Relaxed surfaces of AgCd2GaSe4 (Cm)

Miller indices refer to the conventional cell with roughly a = 15.7 Å, b = 4.2 Å, c = 7.5 Å, beta = 116.7°. A slab's termination, or an adsorbate's site, needn't be the most stable one. Unless it was free, the lattice is the bulk crystal's, which may come from another functional.

A (11-2) slab (4 Ag, 8 Cd, 4 Ga and 16 Se atoms), relaxed in r2SCAN+rVV10 with the first 13 atoms held:
32
Lattice="7.9397 0 0 -2.6536 9.7862 0 0 0 25.1107" pbc="T T F"
Cd 0.318 8.791 10.534
Se 4.864 0.834 10.975
Se 3.788 7.034 11.049
Ga 4.334 9.485 11.356
Cd 5.972 5.639 11.688
Se -0.027 7.142 12.464
Se 1.9 3.327 12.647
Ag 2.234 5.902 12.904
Cd 4.065 1.965 13.257
Se 5.958 3.794 13.699
Se 7.536 0.208 13.772
Ga 0.142 2.659 14.08
Cd -0.873 8.599 14.411
Se 4.665 6.996 6.893
Cd -1.064 6.306 8.119
Se 2.647 4.11 8.199
Se 1.09 7.781 8.175
Ag 5.375 8.936 8.201
Ga 3.06 6.443 8.629
Cd 4.553 3.025 9.473
Se -1.128 4.218 9.631
Se 0.828 0.575 10.047
Ag 1.276 3.271 10.178
Ag 2.944 8.707 15.011
Se 3.591 0.462 15.303
Se 3.2 6.232 15.389
Ga 1.064 5.539 15.954
Cd 5.486 4.772 16.274
Se 0.614 3.195 16.393
Se -0.784 6.844 16.461
Cd 3.137 2.468 16.922
Se 4.809 3.548 18.36
